Relaxed structures from a DFT study of Se on Si's site at the double Shockley stacking fault (6,2) on (0001) in SiC (P63mc); 4H polytype

They can include metastable forms, forms that only their symmetry keeps from distorting, and reference structures, such as a clean host or a free molecule. Many lattices were held, and may come from another functional. Learned potentials proposed many of the starting structures, and made any amorphous part.

A periodic cell with the fault and a point defect at one site (144 C, 1 Se and 143 Si atoms), relaxed in r2SCAN:
288
Lattice="9.2277 -5.3276 0 0 10.6552 0 -1.538 0.8879 30.1994" pbc="T T T"
Si 7.689 -2.665 0.007
Si 3.075 -0.001 0.007
Si 6.15 -0.001 0.007
Si 1.537 2.662 0.008
Si 4.613 2.662 0.007
Si 7.688 2.663 0.007
Si -0.001 5.326 0.007
Si 3.075 5.326 0.007
Si 6.151 5.326 0.007
Si 1.537 7.99 0.007
Si 4.613 7.99 0.007
Si -0.001 10.654 0.007
C 7.689 -2.665 1.893
C 3.075 -0.002 1.893
C 6.151 -0.002 1.893
C 1.537 2.662 1.893
C 4.613 2.662 1.893
C 7.689 2.662 1.893
C -0.001 5.326 1.893
C 3.075 5.326 1.893
C 6.151 5.326 1.893
C 1.537 7.99 1.893
C 4.613 7.99 1.893
C -0.001 10.654 1.893
Si 6.151 -1.778 2.523
Si 1.537 0.886 2.524
Si 4.613 0.886 2.524
Si 7.689 0.886 2.523
Si -0.001 3.55 2.524
Si 3.075 3.55 2.524
Si 6.151 3.55 2.524
Si 1.537 6.214 2.523
Si 4.613 6.214 2.523
Si 7.689 6.214 2.523
Si -0.001 8.877 2.523
Si 3.075 8.878 2.524
C 6.151 -1.778 4.415
C 1.537 0.886 4.416
C 4.613 0.886 4.416
C 7.689 0.886 4.414
C -0.001 3.55 4.416
C 3.075 3.55 4.416
C 6.151 3.55 4.416
C 1.537 6.214 4.415
C 4.613 6.214 4.414
C 7.688 6.214 4.415
C -0.001 8.877 4.415
C 3.075 8.877 4.416
Si 7.688 -2.665 5.039
Si 3.075 -0.002 5.039
Si 6.152 -0.001 5.038
Si 1.537 2.662 5.039
Si 4.613 2.662 5.04
Si 7.689 2.662 5.039
Si -0.002 5.327 5.038
Si 3.076 5.327 5.038
Si 6.15 5.326 5.039
Si 1.536 7.989 5.039
Si 4.613 7.989 5.038
Si -0.002 10.653 5.037
C 7.687 -2.665 6.925
C 3.074 -0.003 6.926
C 6.153 -0.001 6.922
C 1.535 2.664 6.926
C 4.613 2.663 6.927
C 7.688 2.662 6.924
C -0.002 5.328 6.923
C 3.076 5.329 6.922
C 6.149 5.327 6.924
C 1.536 7.989 6.925
C 4.613 7.989 6.924
C -0.004 10.653 6.921
Si 4.619 -0.891 7.549
Si 1.538 4.445 7.549
Si 7.69 -0.89 7.557
Si -0.006 1.77 7.553
Si 3.075 1.775 7.552
Si 6.152 1.774 7.558
Si 4.612 4.44 7.558
Si 7.686 4.437 7.557
Si -0.003 7.103 7.558
Si 3.075 7.104 7.557
Si 6.151 7.101 7.558
Si 1.531 9.765 7.553
C 4.625 -0.892 9.44
C -0.007 1.77 9.445
C 6.151 1.773 9.449
C 4.611 4.44 9.449
C 7.685 4.437 9.443
C 1.54 4.451 9.44
C 1.53 9.764 9.445
C 7.691 -0.89 9.45
C 3.072 1.773 9.452
C -0.002 7.104 9.451
C 3.075 7.106 9.451
C 6.151 7.101 9.451
Si 3.075 -0.019 10.025
Si 1.521 2.672 10.024
Si 7.689 -2.666 10.078
Si 6.157 0 10.079
Si 4.618 2.666 10.074
Si 7.687 2.666 10.08
Si -0.002 5.33 10.076
Si 3.079 5.332 10.079
Si 6.153 5.324 10.08
Si 1.536 7.991 10.078
Si 4.616 7.989 10.076
Si -0.005 10.652 10.095
C 3.19 -0.097 11.896
C 1.511 2.811 11.896
C -0.052 10.625 11.947
C 4.623 -2.67 11.965
C 7.682 -2.668 11.965
C 6.17 -0.003 11.967
C 4.622 2.669 11.955
C 7.688 2.658 11.967
C -0.001 5.338 11.965
C 3.082 5.345 11.967
C 6.146 5.329 11.967
C 1.531 7.987 11.965
Si 6.151 -1.777 12.596
Si 4.647 0.902 12.605
Si 7.694 0.894 12.595
Si -0.047 3.576 12.593
Si 3.105 3.573 12.605
Si 6.159 3.556 12.589
Si 1.536 6.215 12.596
Si 4.621 6.216 12.595
Si 7.7 6.206 12.59
Si 3.074 8.826 12.594
Si -0.003 8.893 12.59
Se 1.933 1.115 12.76
C 6.148 -1.78 14.484
C 4.621 0.877 14.492
C 7.689 0.884 14.484
C -0.004 3.545 14.481
C 6.148 3.549 14.483
C 3.071 3.563 14.492
C 1.533 6.213 14.484
C 4.61 6.216 14.484
C 7.678 6.212 14.483
C -0.008 8.87 14.483
C 3.069 8.878 14.482
C 1.506 0.869 14.651
Si 4.615 -0.892 15.116
Si 7.681 -0.888 15.114
Si -0.051 1.781 15.14
Si 3.103 1.791 15.125
Si 6.155 1.773 15.117
Si 1.535 4.442 15.116
Si 4.613 4.444 15.117
Si 7.687 4.438 15.111
Si -0.005 7.097 15.11
Si 3.072 7.095 15.114
Si 6.145 7.102 15.11
Si 1.518 9.72 15.14
C 4.611 -0.891 17.002
C 7.686 -0.889 17.001
C -0.006 1.78 17.016
C 3.085 1.78 17.015
C 6.152 1.777 17.003
C 1.534 4.438 17.002
C 4.615 4.439 17.004
C 7.689 4.439 17
C -0.001 7.101 17
C 3.074 7.1 17.001
C 6.15 7.103 17.001
C 1.54 9.759 17.016
Si 7.683 -2.661 17.636
Si 3.078 0 17.632
Si 6.149 0 17.627
Si 1.539 2.665 17.632
Si 4.619 2.666 17.637
Si 7.69 2.663 17.629
Si -0.003 5.325 17.629
Si 3.075 5.324 17.627
Si 6.152 5.327 17.629
Si 1.538 7.983 17.637
Si 4.611 7.989 17.629
Si -0.003 10.653 17.63
C 7.685 -2.664 19.52
C 3.074 -0.002 19.518
C 6.149 -0.001 19.515
C 1.536 2.663 19.518
C 4.615 2.664 19.522
C 7.689 2.663 19.516
C -0.003 5.326 19.516
C 3.074 5.325 19.515
C 6.151 5.327 19.516
C 1.536 7.987 19.52
C 4.611 7.99 19.516
C -0.002 10.654 19.517
Si 6.147 -1.776 20.143
Si 1.536 0.887 20.143
Si 4.612 0.887 20.143
Si 7.687 0.887 20.141
Si -0.003 3.551 20.143
Si 3.075 3.55 20.143
Si 6.152 3.552 20.144
Si 1.536 6.212 20.144
Si 4.612 6.214 20.141
Si 7.687 6.215 20.143
Si -0.002 8.878 20.143
Si 3.074 8.878 20.143
C 6.148 -1.776 22.029
C 1.535 0.887 22.029
C 4.611 0.887 22.029
C 7.687 0.887 22.028
C -0.003 3.551 22.029
C 3.073 3.551 22.029
C 6.15 3.551 22.029
C 1.535 6.213 22.029
C 4.611 6.214 22.028
C 7.687 6.215 22.029
C -0.002 8.878 22.029
C 3.073 8.878 22.029
Si 4.611 -0.889 22.66
Si 7.687 -0.889 22.659
Si -0.003 1.775 22.659
Si 3.073 1.775 22.659
Si 6.149 1.775 22.659
Si 1.535 4.438 22.66
Si 4.612 4.439 22.659
Si 7.688 4.439 22.66
Si -0.003 7.102 22.659
Si 3.073 7.102 22.659
Si 6.149 7.103 22.659
Si 1.535 9.766 22.659
C 4.611 -0.889 24.551
C 7.687 -0.889 24.551
C -0.003 1.775 24.551
C 3.073 1.775 24.551
C 6.149 1.775 24.551
C 1.535 4.439 24.551
C 4.611 4.439 24.551
C 7.687 4.439 24.551
C -0.003 7.103 24.551
C 3.073 7.103 24.551
C 6.149 7.103 24.551
C 1.535 9.767 24.551
Si 6.149 -1.777 25.175
Si 1.536 0.887 25.175
Si 4.611 0.887 25.175
Si 7.687 0.887 25.175
Si -0.003 3.551 25.175
Si 3.074 3.551 25.175
Si 6.15 3.551 25.175
Si 1.536 6.215 25.175
Si 4.611 6.215 25.175
Si 7.687 6.215 25.175
Si -0.002 8.879 25.175
Si 3.073 8.879 25.175
C 6.15 -1.777 27.06
C 1.536 0.887 27.06
C 4.612 0.887 27.06
C 7.688 0.887 27.06
C -0.002 3.551 27.06
C 3.074 3.551 27.06
C 6.15 3.551 27.06
C 1.536 6.215 27.06
C 4.612 6.215 27.06
C 7.688 6.215 27.06
C -0.002 8.878 27.06
C 3.074 8.878 27.06
Si 7.688 -2.665 27.691
Si 3.074 -0.001 27.691
Si 6.15 -0.001 27.691
Si 1.536 2.663 27.691
Si 4.612 2.663 27.691
Si 7.688 2.663 27.691
Si -0.002 5.327 27.691
Si 3.074 5.327 27.691
Si 6.15 5.327 27.691
Si 1.536 7.99 27.691
Si 4.612 7.99 27.691
Si -0.002 10.654 27.691
C 7.689 -2.665 29.583
C 3.075 -0.001 29.583
C 6.151 -0.001 29.583
C 1.537 2.662 29.583
C 4.613 2.663 29.583
C 7.688 2.662 29.583
C -0.001 5.326 29.583
C 3.075 5.326 29.583
C 6.151 5.326 29.583
C 1.537 7.99 29.583
C 4.613 7.99 29.583
C -0.001 10.654 29.583

A periodic cell with the fault and a point defect at one site (144 C, 1 Se and 143 Si atoms), relaxed in r2SCAN:
288
Lattice="9.2277 -5.3276 0 0 10.6552 0 -1.538 0.8879 30.1994" pbc="T T T"
Si 9.226 -5.325 0.006
Si 4.612 -2.661 0.006
Si 7.688 -2.662 0.006
Si 3.075 0.002 0.006
Si 6.15 0.002 0.006
Si 9.226 0.002 0.006
Si 1.537 2.666 0.006
Si 4.613 2.666 0.006
Si 7.688 2.666 0.006
Si 3.075 5.33 0.006
Si 6.151 5.33 0.006
Si 1.537 7.994 0.006
C 4.613 -2.657 1.892
C 7.689 -2.658 1.892
C -0.001 0.006 1.893
C 3.075 0.006 1.893
C 6.15 0.006 1.892
C 1.537 2.669 1.893
C 4.613 2.669 1.892
C 7.689 2.67 1.892
C -0.001 5.334 1.892
C 3.075 5.333 1.892
C 6.151 5.333 1.892
C 1.537 7.998 1.892
Si 7.689 -4.433 2.524
Si 3.075 -1.769 2.523
Si 6.151 -1.769 2.523
Si 1.537 0.894 2.524
Si 4.613 0.894 2.524
Si 7.687 0.895 2.521
Si -0.001 3.558 2.523
Si 3.075 3.558 2.523
Si 6.15 3.558 2.523
Si 1.537 6.222 2.522
Si 4.614 6.223 2.521
Si -0.001 8.886 2.523
C 7.689 -4.43 4.417
C 3.075 -1.766 4.416
C 6.152 -1.765 4.416
C 1.537 0.898 4.417
C 4.612 0.898 4.417
C 7.686 0.9 4.412
C -0.001 3.562 4.414
C 3.075 3.562 4.414
C 6.15 3.562 4.416
C 1.537 6.226 4.413
C 4.616 6.227 4.412
C -0.001 8.89 4.416
Si 4.614 -2.653 5.039
Si 7.69 -2.653 5.04
Si -0.001 0.011 5.04
Si 3.075 0.011 5.04
Si 6.151 0.011 5.04
Si 1.537 2.676 5.038
Si 4.612 2.675 5.04
Si 7.687 2.675 5.039
Si -0.005 5.341 5.033
Si 3.078 5.341 5.033
Si 6.151 5.339 5.039
Si 1.537 8.002 5.039
C 4.615 -2.648 6.926
C 7.69 -2.65 6.928
C -0.001 0.015 6.929
C 3.074 0.015 6.929
C 6.151 0.015 6.927
C 1.537 2.685 6.924
C 4.612 2.678 6.927
C 7.686 2.679 6.925
C -0.009 5.348 6.913
C 3.082 5.348 6.913
C 6.15 5.342 6.927
C 1.537 8.005 6.926
Si 1.537 4.474 7.535
Si 6.152 -3.537 7.559
Si 1.537 -0.875 7.554
Si 4.615 -0.874 7.556
Si 7.69 -0.873 7.558
Si 0.002 1.794 7.559
Si 3.072 1.794 7.558
Si 6.15 1.79 7.559
Si 4.611 4.455 7.557
Si 7.686 4.454 7.556
Si -0.004 7.12 7.555
Si 3.077 7.12 7.555
C 1.537 4.496 9.4
C -0.007 7.126 9.447
C 3.08 7.126 9.447
C 6.153 -3.538 9.452
C 1.537 -0.878 9.454
C 4.615 -0.874 9.454
C 7.691 -0.874 9.452
C 0.008 1.794 9.457
C 3.067 1.794 9.456
C 6.148 1.789 9.452
C 4.611 4.454 9.452
C 7.685 4.453 9.454
Si -0.002 0.011 10.045
Si 3.074 0.012 10.046
Si 4.617 -2.653 10.081
Si 7.693 -2.652 10.08
Si 6.154 0.013 10.077
Si 1.538 2.74 10.052
Si 4.608 2.677 10.08
Si 7.685 2.674 10.082
Si 6.147 5.342 10.077
Si 0.001 5.353 10.074
Si 3.073 5.353 10.075
Si 1.537 7.994 10.079
C 1.541 2.997 11.845
C 4.635 -2.664 11.968
C 7.702 -2.661 11.966
C 3.142 -0.093 11.959
C 6.146 0 11.964
C 4.602 2.668 11.966
C 7.666 2.662 11.97
C 6.156 5.328 11.965
C -0.03 5.378 11.962
C 3.105 5.38 11.963
C 1.537 7.98 11.965
C -0.072 10.556 11.957
Si 7.664 -4.426 12.605
Si 6.16 -1.774 12.597
Se 1.53 0.78 12.649
Si 4.639 0.904 12.605
Si 7.672 0.898 12.598
Si -0.001 3.608 12.574
Si 3.079 3.61 12.573
Si 6.143 3.554 12.598
Si 1.538 6.209 12.589
Si 4.628 6.228 12.598
Si -0.011 8.812 12.615
Si 3.084 8.815 12.615
C 6.154 -1.788 14.483
C 4.611 0.873 14.484
C 7.684 0.872 14.484
C 0.005 3.536 14.472
C 3.073 3.536 14.473
C 6.15 3.54 14.483
C 1.538 6.197 14.482
C 4.619 6.2 14.484
C 7.693 6.2 14.484
C -0.007 8.846 14.495
C 3.082 8.847 14.494
C 1.539 0.808 14.607
Si 4.615 -0.91 15.117
Si 7.691 -0.903 15.108
Si -0.023 1.777 15.127
Si 3.1 1.776 15.128
Si 6.156 1.765 15.114
Si 1.538 4.421 15.11
Si 4.614 4.426 15.108
Si 7.687 4.417 15.117
Si -0.005 7.073 15.121
Si 3.081 7.073 15.119
Si 6.148 7.092 15.116
Si 1.539 9.685 15.148
C 4.614 -0.903 16.999
C 7.691 -0.905 16.997
C 0.003 1.758 17.003
C 3.073 1.759 17.003
C 6.151 1.761 16.999
C 1.538 4.424 16.998
C 4.613 4.423 16.998
C 7.69 4.424 16.999
C 0 7.081 17.004
C 3.076 7.081 17.004
C 6.153 7.089 16.999
C 1.538 9.73 17.023
Si 7.687 -2.678 17.63
Si 3.076 -0.022 17.629
Si 6.152 -0.016 17.626
Si 4.616 2.65 17.63
Si 7.691 2.647 17.626
Si 1.538 2.653 17.627
Si 0.001 5.309 17.629
Si 3.075 5.309 17.63
Si 6.152 5.312 17.625
Si 1.537 7.958 17.644
Si 4.613 7.975 17.626
Si -0.001 10.632 17.631
C 7.689 -2.678 19.514
C 3.075 -0.015 19.515
C 6.151 -0.014 19.512
C 1.537 2.649 19.514
C 4.613 2.65 19.514
C 7.689 2.65 19.513
C -0.001 5.312 19.515
C 3.075 5.312 19.515
C 6.15 5.314 19.512
C 1.537 7.971 19.524
C 4.613 7.978 19.513
C -0.001 10.641 19.515
Si 6.151 -1.789 20.138
Si 1.537 0.874 20.14
Si 4.613 0.874 20.138
Si 7.689 0.874 20.139
Si -0.001 3.538 20.141
Si 3.075 3.538 20.14
Si 6.151 3.539 20.139
Si 1.537 6.198 20.144
Si 4.612 6.202 20.14
Si 7.688 6.202 20.139
Si 0 8.865 20.141
Si 3.074 8.864 20.142
C 6.15 -1.786 22.025
C 1.535 0.878 22.026
C 4.612 0.878 22.025
C 7.687 0.878 22.026
C -0.002 3.541 22.027
C 3.073 3.541 22.027
C 6.149 3.542 22.025
C 1.535 6.203 22.029
C 4.611 6.206 22.026
C 7.687 6.205 22.025
C -0.003 8.869 22.027
C 3.074 8.869 22.027
Si 4.612 -0.898 22.656
Si 7.687 -0.897 22.656
Si -0.003 1.766 22.656
Si 3.074 1.766 22.656
Si 6.15 1.767 22.656
Si 1.536 4.429 22.658
Si 4.611 4.43 22.656
Si 7.687 4.43 22.656
Si -0.002 7.093 22.657
Si 3.073 7.093 22.657
Si 6.149 7.094 22.656
Si 1.535 9.758 22.656
C 4.612 -0.894 24.549
C 7.688 -0.894 24.549
C -0.002 1.77 24.549
C 3.074 1.769 24.549
C 6.149 1.77 24.548
C 4.611 4.434 24.549
C 7.687 4.434 24.549
C -0.002 7.097 24.549
C 3.074 7.097 24.549
C 6.149 7.098 24.548
C 1.536 9.761 24.549
C 1.536 4.433 24.55
Si 6.15 -1.781 25.172
Si 1.536 0.882 25.172
Si 4.612 0.882 25.172
Si 7.688 0.882 25.172
Si -0.002 3.546 25.173
Si 3.074 3.546 25.173
Si 6.15 3.546 25.172
Si 1.536 6.21 25.173
Si 4.612 6.21 25.172
Si 7.688 6.21 25.172
Si -0.002 8.874 25.172
Si 3.074 8.874 25.172
C 6.15 -1.778 27.059
C 1.536 0.886 27.059
C 4.612 0.886 27.059
C 7.688 0.886 27.059
C -0.002 3.549 27.059
C 3.074 3.549 27.059
C 6.15 3.55 27.059
C 1.536 6.213 27.059
C 4.612 6.213 27.059
C 7.688 6.213 27.059
C -0.002 8.877 27.059
C 3.074 8.877 27.059
Si 7.688 -2.665 27.69
Si 3.074 -0.001 27.689
Si 6.15 -0.002 27.689
Si 1.536 2.662 27.69
Si 4.612 2.662 27.689
Si 7.688 2.662 27.689
Si -0.002 5.326 27.69
Si 3.074 5.326 27.69
Si 6.15 5.326 27.689
Si 1.536 7.99 27.689
Si 4.612 7.99 27.689
Si -0.002 10.654 27.689
C 4.612 -2.662 29.582
C 7.688 -2.662 29.582
C -0.001 0.002 29.582
C 3.074 0.002 29.582
C 6.15 0.001 29.582
C 1.537 2.665 29.582
C 4.613 2.665 29.582
C 7.688 2.666 29.582
C -0.001 5.329 29.582
C 3.075 5.329 29.582
C 6.151 5.329 29.582
C 1.537 7.993 29.582

A periodic cell with the fault and a point defect at one site (144 C, 1 Se and 143 Si atoms), relaxed in r2SCAN:
288
Lattice="9.2277 -5.3276 0 0 10.6552 0 -1.538 0.8879 30.1994" pbc="T T T"
Si 4.614 -2.664 0.004
Si 7.69 -2.664 0.005
Si 0 -0.001 0.005
Si 3.076 -0.001 0.005
Si 6.152 -0.001 0.004
Si 1.538 2.663 0.005
Si 4.614 2.663 0.004
Si 7.69 2.663 0.004
Si 0 5.327 0.004
Si 3.076 5.327 0.004
Si 6.152 5.327 0.004
Si 1.538 7.991 0.004
C 4.615 -2.665 1.89
C 7.691 -2.665 1.89
C 0.001 -0.001 1.89
C 3.077 -0.001 1.89
C 6.153 -0.001 1.89
C 1.539 2.663 1.89
C 4.615 2.663 1.89
C 7.691 2.663 1.89
C 0.001 5.326 1.89
C 3.077 5.327 1.89
C 6.153 5.327 1.89
C 1.539 7.99 1.89
Si 7.691 -4.441 2.521
Si 3.077 -1.777 2.521
Si 6.153 -1.777 2.521
Si 1.539 0.887 2.521
Si 4.615 0.887 2.521
Si 7.691 0.887 2.52
Si 0.001 3.551 2.521
Si 3.077 3.551 2.521
Si 6.153 3.551 2.521
Si 1.539 6.215 2.521
Si 4.615 6.215 2.52
Si 0.001 8.878 2.521
C 7.691 -4.441 4.413
C 3.077 -1.777 4.412
C 6.153 -1.777 4.413
C 1.539 0.887 4.413
C 4.616 0.887 4.412
C 7.691 0.887 4.411
C 0.001 3.551 4.413
C 3.078 3.551 4.413
C 6.153 3.551 4.412
C 1.539 6.214 4.412
C 4.615 6.215 4.411
C 0.001 8.878 4.413
Si 4.615 -2.665 5.036
Si 7.691 -2.665 5.037
Si 0.001 -0.001 5.036
Si 3.078 -0.001 5.034
Si 6.153 -0.001 5.036
Si 1.54 2.663 5.036
Si 4.616 2.663 5.036
Si 7.69 2.662 5.036
Si 0 5.328 5.035
Si 3.078 5.328 5.036
Si 6.152 5.327 5.035
Si 1.54 7.99 5.036
C 7.69 -2.664 6.923
C 3.079 -0.002 6.918
C 6.154 0 6.92
C 1.54 2.664 6.923
C 4.616 2.663 6.922
C 7.69 2.662 6.921
C -0.001 5.329 6.919
C 3.077 5.329 6.921
C 6.15 5.327 6.919
C 1.539 7.99 6.922
C 4.615 7.99 6.92
C 0.001 10.653 6.923
Si 0 1.776 7.549
Si 1.538 4.446 7.546
Si 7.684 4.437 7.546
Si 1.545 -0.89 7.55
Si 4.617 -0.89 7.554
Si 7.69 -0.887 7.554
Si 3.081 1.771 7.55
Si 6.152 1.774 7.555
Si 4.613 4.439 7.554
Si 0.001 7.104 7.554
Si 3.078 7.104 7.555
Si 6.151 7.102 7.554
C 1.546 -0.891 9.442
C 4.618 -0.89 9.439
C 7.692 -0.887 9.446
C 0.003 1.774 9.449
C 3.082 1.771 9.442
C 6.151 1.774 9.448
C 4.612 4.438 9.447
C 7.678 4.435 9.438
C 1.536 4.452 9.438
C 0 7.106 9.447
C 3.077 7.105 9.448
C 6.152 7.101 9.446
Si 1.554 2.672 10.022
Si 0.001 10.637 10.022
Si 4.616 -2.661 10.077
Si 7.685 -2.661 10.071
Si 3.081 -0.003 10.091
Si 6.15 -0.003 10.077
Si 4.614 2.662 10.075
Si 7.688 2.661 10.073
Si -0.004 5.332 10.076
Si 3.077 5.331 10.072
Si 6.146 5.329 10.076
Si 1.54 7.992 10.075
C 3.132 -0.032 11.942
C 1.563 2.811 11.894
C -0.114 10.56 11.894
C 7.681 -2.658 11.952
C 6.158 0.002 11.964
C 4.621 2.659 11.962
C 7.68 2.659 11.962
C -0.007 5.345 11.964
C 3.076 5.338 11.962
C 6.133 5.325 11.964
C 1.545 7.987 11.962
C 4.616 7.985 11.964
Si 3.079 -1.762 12.585
Si 6.144 -1.771 12.586
Si 4.603 0.878 12.585
Si 7.682 0.889 12.592
Si -0.031 3.574 12.603
Si 3.123 3.577 12.591
Si 6.152 3.551 12.593
Si 1.539 6.216 12.593
Si 4.609 6.222 12.592
Si 7.655 6.231 12.602
Si 0.002 8.827 12.59
Se 1.142 1.117 12.757
C 6.155 -1.778 14.479
C 4.625 0.885 14.479
C 7.693 0.889 14.481
C 3.079 3.546 14.478
C 6.155 3.549 14.48
C 0.004 3.564 14.489
C 1.542 6.214 14.48
C 4.614 6.212 14.481
C 7.681 6.206 14.489
C 0.006 8.879 14.478
C 3.084 8.87 14.479
C 1.568 0.87 14.647
Si 4.615 -0.889 15.107
Si 7.69 -0.883 15.113
Si -0.028 1.792 15.122
Si 3.126 1.782 15.136
Si 6.159 1.775 15.106
Si 1.54 4.443 15.113
Si 4.622 4.44 15.11
Si 7.688 4.436 15.113
Si 0.003 7.096 15.11
Si 3.08 7.098 15.106
Si 6.147 7.101 15.114
Si 1.558 9.72 15.136
C 6.151 -3.551 17
C 4.614 -0.889 16.996
C 7.688 -0.888 17
C -0.009 1.781 17.013
C 3.081 1.781 17.013
C 6.153 1.776 16.997
C 1.541 4.438 16.998
C 4.617 4.439 16.997
C 7.692 4.437 16.998
C 0.001 7.101 16.997
C 3.076 7.101 16.997
C 1.536 9.759 17.013
Si 4.613 -2.664 17.625
Si 7.684 -2.661 17.634
Si 3.078 -0.002 17.627
Si 6.151 0 17.625
Si 1.536 2.666 17.629
Si 4.62 2.667 17.633
Si 7.692 2.662 17.625
Si 0 5.325 17.623
Si 3.078 5.326 17.625
Si 6.154 5.328 17.623
Si 1.538 7.983 17.633
Si -0.003 10.655 17.629
C 7.686 -2.663 19.518
C 3.076 -0.001 19.514
C 6.151 0 19.513
C 1.538 2.663 19.515
C 4.617 2.664 19.517
C 7.691 2.662 19.512
C 0 5.326 19.512
C 3.077 5.326 19.512
C 6.153 5.327 19.512
C 1.539 7.987 19.516
C 4.613 7.991 19.512
C 0 10.654 19.515
Si 7.689 -4.44 20.14
Si 6.149 -1.775 20.14
Si 1.538 0.887 20.139
Si 4.614 0.887 20.14
Si 7.69 0.887 20.138
Si -0.001 3.551 20.14
Si 3.077 3.551 20.139
Si 6.154 3.552 20.14
Si 1.538 6.212 20.14
Si 4.614 6.215 20.138
Si 0 8.878 20.139
Si 3.076 8.878 20.14
C 7.689 -4.44 22.026
C 6.15 -1.775 22.026
C 1.537 0.888 22.025
C 4.613 0.888 22.025
C 7.689 0.887 22.024
C -0.001 3.552 22.025
C 3.076 3.551 22.025
C 6.152 3.552 22.025
C 1.537 6.214 22.025
C 4.613 6.215 22.024
C -0.001 8.878 22.025
C 3.075 8.879 22.025
Si 6.15 -3.552 22.656
Si 4.612 -0.888 22.657
Si 7.688 -0.888 22.656
Si -0.001 1.776 22.656
Si 3.075 1.776 22.656
Si 6.151 1.776 22.655
Si 1.537 4.439 22.656
Si 4.613 4.44 22.655
Si 7.689 4.439 22.656
Si -0.001 7.103 22.656
Si 3.075 7.103 22.655
Si 1.537 9.767 22.656
C 6.15 -3.552 24.548
C 1.536 -0.888 24.547
C 4.612 -0.888 24.548
C 7.688 -0.888 24.548
C -0.001 1.776 24.548
C 3.074 1.776 24.547
C 6.151 1.776 24.547
C 1.537 4.439 24.548
C 4.613 4.44 24.547
C 7.689 4.44 24.548
C -0.001 7.103 24.548
C 3.074 7.103 24.547
Si 7.689 -4.44 25.171
Si 6.15 -1.776 25.172
Si 1.537 0.888 25.171
Si 4.613 0.888 25.171
Si 7.689 0.888 25.171
Si -0.001 3.552 25.171
Si 3.075 3.552 25.171
Si 6.151 3.552 25.171
Si 1.537 6.215 25.171
Si 4.613 6.215 25.171
Si -0.001 8.879 25.171
Si 3.074 8.879 25.171
C 7.689 -4.44 27.057
C 3.075 -1.776 27.057
C 6.151 -1.776 27.057
C 1.537 0.888 27.057
C 4.613 0.888 27.057
C 7.689 0.888 27.057
C -0.001 3.552 27.057
C 3.075 3.552 27.057
C 6.151 3.552 27.057
C 1.537 6.215 27.057
C 4.613 6.215 27.057
C -0.001 8.879 27.057
Si 4.613 -2.664 27.688
Si 7.689 -2.664 27.688
Si -0.001 0 27.688
Si 3.075 0 27.688
Si 6.151 0 27.688
Si 1.537 2.664 27.688
Si 4.613 2.664 27.688
Si 7.689 2.664 27.688
Si -0.001 5.327 27.688
Si 3.075 5.328 27.688
Si 6.151 5.327 27.688
Si 1.537 7.991 27.688
C 4.614 -2.664 29.58
C 7.69 -2.664 29.58
C 0 0 29.58
C 3.076 -0.001 29.58
C 6.152 -0.001 29.58
C 1.538 2.663 29.58
C 4.614 2.663 29.58
C 7.69 2.663 29.58
C 0 5.327 29.58
C 3.076 5.327 29.58
C 6.152 5.327 29.58
C 1.538 7.991 29.58
